Relaxed structures from a DFT study of a free-standing (011) film of 8 cation layers cut from polar orthorhombic (Pca21) HfO2; polar axis c, with 1 NH3 taken up on each face per 37 Å² cell

They can include metastable forms, forms that only their symmetry keeps from distorting, and reference structures, such as a clean host or a free molecule. Many lattices were held, and may come from another functional. Learned potentials proposed many of the starting structures, and made any amorphous part.

A film (6 H, 16 Hf, 2 N and 32 O atoms), relaxed in r2SCAN+rVV10:
56
Lattice="5.2247 0 0 0 7.1084 0 0 0 31.5" pbc="T T F"
H 5.107 5.713 7.044
H 4.136 7.034 6.993
N 4.709 6.459 7.601
H 3.688 5.079 8.794
O 4.152 1.723 9.268
O 1.463 1.751 9.29
Hf 0.207 0.104 9.404
O 3.638 4.468 9.561
O 1.018 5.222 9.613
Hf 0.226 3.315 9.817
Hf 2.873 1.625 10.914
O 4.028 6.859 10.889
O 1.424 0.084 11.203
Hf 2.476 5.363 11.186
O 1.729 3.353 11.371
O 4.457 2.87 11.472
O 3.821 5.098 12.77
O 1.237 5.368 12.933
Hf 5.066 7.003 12.888
O 3.324 1.059 12.972
Hf 0.194 3.558 13.152
O 0.761 1.572 13.471
O 4.101 3.316 14.633
Hf 2.833 5.197 14.702
Hf 2.503 1.712 14.776
O 1.528 3.585 14.754
O 4.559 6.44 14.788
O 1.911 6.877 15.241
O 3.806 1.533 16.375
O 1.209 1.799 16.527
Hf 5.079 3.376 16.616
O 3.36 4.643 16.607
Hf 0.157 7.094 16.599
O 0.751 5.122 16.983
O 4.018 6.861 18.134
O 1.396 0.035 18.346
Hf 2.772 1.619 18.289
Hf 2.428 5.305 18.324
O 4.523 2.792 18.46
O 1.837 3.33 18.763
O 3.849 5.019 19.799
Hf 5.019 6.942 20.095
O 3.305 1.039 20.194
O 1.258 5.358 20.153
Hf 0.17 3.48 20.327
O 0.735 1.52 20.67
Hf 2.821 5.106 21.606
O 3.914 3.299 21.706
O 4.455 6.279 21.889
Hf 2.479 1.783 21.974
O 1.457 3.572 21.98
O 1.85 6.779 22.468
H 0.878 6.644 22.567
N 3.153 1.634 23.888
H 3.771 2.296 24.339
H 2.984 0.855 24.507

A film (6 H, 16 Hf, 2 N and 32 O atoms), relaxed in r2SCAN+rVV10:
56
Lattice="5.2247 0 0 0 7.1084 0 0 0 31.6" pbc="T T F"
H 5.078 5.714 7.023
H 4.106 7.034 6.987
N 4.682 6.455 7.588
H 3.677 5.081 8.771
O 4.14 1.717 9.248
O 1.45 1.745 9.27
Hf 0.194 0.096 9.389
O 3.626 4.466 9.535
O 1.006 5.216 9.589
Hf 0.212 3.311 9.791
Hf 2.86 1.615 10.891
O 4.021 6.855 10.874
O 1.416 0.079 11.183
Hf 2.467 5.359 11.165
O 1.709 3.346 11.35
O 4.43 2.877 11.444
O 3.801 5.105 12.758
O 1.218 5.36 12.898
Hf 5.058 6.995 12.894
O 3.315 1.046 12.957
Hf 0.171 3.567 13.109
O 0.745 1.586 13.443
O 4.052 3.311 14.585
Hf 2.48 1.714 14.747
O 1.482 3.6 14.746
Hf 2.819 5.21 14.708
O 4.568 6.401 14.791
O 1.874 6.887 15.189
O 3.828 1.46 16.314
O 1.227 1.806 16.51
Hf 5.098 3.413 16.479
O 3.358 4.681 16.606
Hf 0.199 7.068 16.63
O 0.786 5.104 16.993
Hf 2.817 1.632 18.196
O 4.068 6.836 18.245
O 4.536 2.872 18.275
O 1.52 7.105 18.282
Hf 2.425 5.208 18.426
O 1.803 3.261 18.817
O 3.886 4.857 19.926
O 3.69 1.528 20.073
Hf 4.899 6.782 20.165
Hf 5.2 3.104 20.305
O 1.232 5.393 20.251
O 0.938 1.148 20.722
O 3.604 6.763 21.727
O 1.387 3.293 21.768
Hf 2.636 4.878 21.777
Hf 2.597 1.612 21.916
O 3.922 3.229 21.966
N 1.773 5.528 23.495
O 2.379 1.325 23.835
H 1.031 5.022 23.964
H 1.957 6.399 23.983
H 2.321 1.878 24.613

A film (6 H, 16 Hf, 2 N and 32 O atoms), relaxed in r2SCAN+rVV10:
56
Lattice="5.2247 0 0 0 7.1084 0 0 0 31.6" pbc="T T F"
H 4.827 5.923 6.996
H 3.645 6.996 7.432
N 4.347 6.351 7.779
H 3.893 5.58 8.338
O 4.144 1.71 9.339
O 1.449 1.736 9.367
Hf 0.254 0.11 9.609
O 1.062 5.266 9.596
O 3.711 4.517 9.729
Hf 0.148 3.365 9.902
Hf 2.873 1.648 11.025
O 4.089 6.91 11.034
Hf 2.561 5.311 11.209
O 1.476 0.072 11.285
O 1.719 3.371 11.436
O 4.495 2.799 11.591
O 3.84 5.086 12.848
O 1.255 5.368 13.025
Hf 5.09 7.001 13.025
O 3.325 1.054 13.087
Hf 0.208 3.571 13.249
O 0.781 1.579 13.563
O 4.101 3.32 14.722
Hf 2.827 5.198 14.778
Hf 2.507 1.714 14.88
O 1.524 3.587 14.862
O 4.555 6.431 14.894
O 1.904 6.875 15.333
O 3.812 1.529 16.473
O 1.211 1.8 16.631
Hf 5.076 3.379 16.705
O 3.353 4.643 16.696
Hf 0.163 7.093 16.709
O 0.748 5.12 17.091
O 4.024 6.86 18.238
O 1.405 0.032 18.445
Hf 2.778 1.619 18.391
Hf 2.434 5.298 18.421
O 4.527 2.796 18.554
O 1.845 3.328 18.871
O 3.852 5.018 19.901
Hf 5.023 6.939 20.2
O 3.311 1.04 20.294
O 1.261 5.356 20.253
Hf 0.173 3.478 20.425
O 0.739 1.518 20.768
Hf 2.823 5.104 21.707
O 3.918 3.298 21.807
O 4.456 6.279 21.993
Hf 2.483 1.782 22.074
O 1.459 3.57 22.08
O 1.852 6.778 22.567
H 0.881 6.643 22.671
N 3.162 1.63 23.985
H 3.783 2.291 24.435
H 2.994 0.85 24.604

A film (6 H, 16 Hf, 2 N and 32 O atoms), relaxed in r2SCAN+rVV10:
56
Lattice="5.2247 0 0 0 7.1084 0 0 0 31.6" pbc="T T F"
H 1.097 5.957 7.01
H 0.04 0.1 7.125
N 0.592 6.548 7.661
H 4.958 5.274 8.478
O 4.802 4.585 9.202
O 2.468 1.686 9.31
O 5.212 1.626 9.454
O 2.162 5.137 9.474
Hf 1.319 7.104 9.571
Hf 1.247 3.324 9.774
Hf 3.833 1.597 10.908
Hf 3.715 5.116 10.923
O 0.038 6.732 11.147
O 2.768 6.958 11.094
O 2.686 3.325 11.236
O 5.214 3.382 11.338
O 4.24 1.505 12.982
O 4.202 5.136 12.998
O 1.519 1.526 13.102
O 1.524 5.09 13.113
Hf 0.506 3.308 13.343
Hf 0.476 6.852 13.268
Hf 2.995 1.517 14.615
Hf 2.988 5.102 14.629
O 1.976 3.306 14.834
O 1.934 6.866 14.824
O 4.481 3.307 14.931
O 4.475 6.872 14.914
O 3.491 1.531 16.674
O 3.499 5.097 16.681
O 0.807 1.538 16.784
O 0.778 5.077 16.756
Hf 4.975 3.292 16.991
Hf 4.986 6.878 16.965
Hf 2.272 1.518 18.327
Hf 2.238 5.084 18.259
O 1.224 3.304 18.504
O 1.226 6.863 18.481
O 3.726 3.275 18.617
O 3.774 6.921 18.603
O 2.754 5.161 20.263
O 0.056 5.102 20.362
O 2.7 1.398 20.453
O 5.194 1.627 20.512
Hf 4.134 3.375 20.694
Hf 4.249 6.894 20.678
Hf 1.493 5.101 21.826
Hf 1.421 1.772 22.029
O 2.753 3.402 22.145
O 0.578 6.913 22.127
O 0.273 3.466 22.291
O 3.162 6.361 22.4
H 3.006 7.048 23.124
N 2.142 1.218 23.942
H 2.692 1.878 24.48
H 1.636 0.625 24.59
